Relaxed surfaces of NiV2O6 (P-1)

Miller indices refer to the conventional cell with roughly a = 4.8 Å, b = 7.1 Å, c = 8.8 Å, alpha = 102.2°, beta = 90.2°, gamma = 94.1°. A slab's termination, or an adsorbate's site, needn't be the most stable one. Unless it was free, the lattice is the bulk crystal's, which may come from another functional.

A (010) slab (9 Ni, 54 O and 18 V atoms, net moment 18 μB), relaxed in r2SCAN+rVV10+U with the first 35 atoms held:
81
Lattice="4.7716 0 0 0.0295 8.7413 0 0 0 35.6887" pbc="T T F"
V 3.39 0.044 13.815
O 2.522 1.528 14.219
O 2.896 4.421 14.208
O 2.539 7.311 14.233
O 0.503 2.946 14.542
O 0.516 5.905 14.528
O 0.13 0.053 14.553
V 4.407 4.43 14.946
V 1.153 1.623 15.87
V 1.181 7.201 15.866
O 1.979 0.048 16.401
O 4.257 4.455 16.621
O 2.039 2.685 16.703
O 2.061 6.136 16.697
O 4.488 1.531 16.779
O 4.507 7.296 16.767
Ni 3.565 0.055 17.758
Ni 3.607 2.983 17.844
Ni 3.65 5.91 17.931
O 2.727 4.434 18.91
O 2.738 7.411 18.921
O 0.404 3.28 18.985
O 0.412 8.571 18.992
O 2.958 1.51 19.068
O 0.464 5.917 19.288
V 1.291 4.342 19.819
V 1.292 7.505 19.822
V 2.807 1.535 20.743
O 1.94 3.019 21.147
O 2.314 5.913 21.136
O 1.927 0.06 21.161
O 4.319 1.544 21.481
O 4.692 4.437 21.47
O 4.705 7.396 21.456
V 3.825 5.921 21.874
O 3.485 2.912 7.315
O 0.916 1.311 7.546
O 0.917 4.517 7.511
V 0.162 2.923 7.949
O 2.031 7.268 8.279
V 1.52 0.193 8.756
V 1.515 5.612 8.751
O 2.69 0.961 9.591
O 2.658 4.817 9.593
O 0.049 2.961 9.668
O 0.231 5.882 9.832
O 0.29 8.692 9.861
Ni 4.129 1.476 10.838
Ni 4.15 4.409 10.902
Ni 4.296 7.308 10.989
O 3.236 2.929 11.904
O 0.918 1.775 12.049
O 3.347 5.899 11.998
O 3.532 0.015 12.137
O 1.062 7.086 12.112
O 1.035 4.424 12.353
V 1.833 2.824 12.86
V 1.904 5.961 12.911
V 0.539 0.004 22.778
V 0.61 3.141 22.829
O 1.408 1.542 23.336
O 1.525 4.191 23.64
O 3.683 5.95 23.551
O 1.411 7.621 23.577
O 3.868 0.066 23.691
O 3.978 3.036 23.785
Ni 2.948 7.399 24.7
Ni 3.065 1.556 24.787
Ni 3.085 4.489 24.851
O 2.183 6.014 25.828
O 2.212 0.083 25.857
O 2.394 3.004 26.021
O 4.556 1.149 26.096
O 4.525 5.004 26.097
V 0.928 0.353 26.938
V 0.923 5.772 26.932
O 0.441 7.438 27.41
V 2.281 3.043 27.74
O 1.528 4.654 28.143
O 1.527 1.448 28.178
O 3.729 3.053 28.373
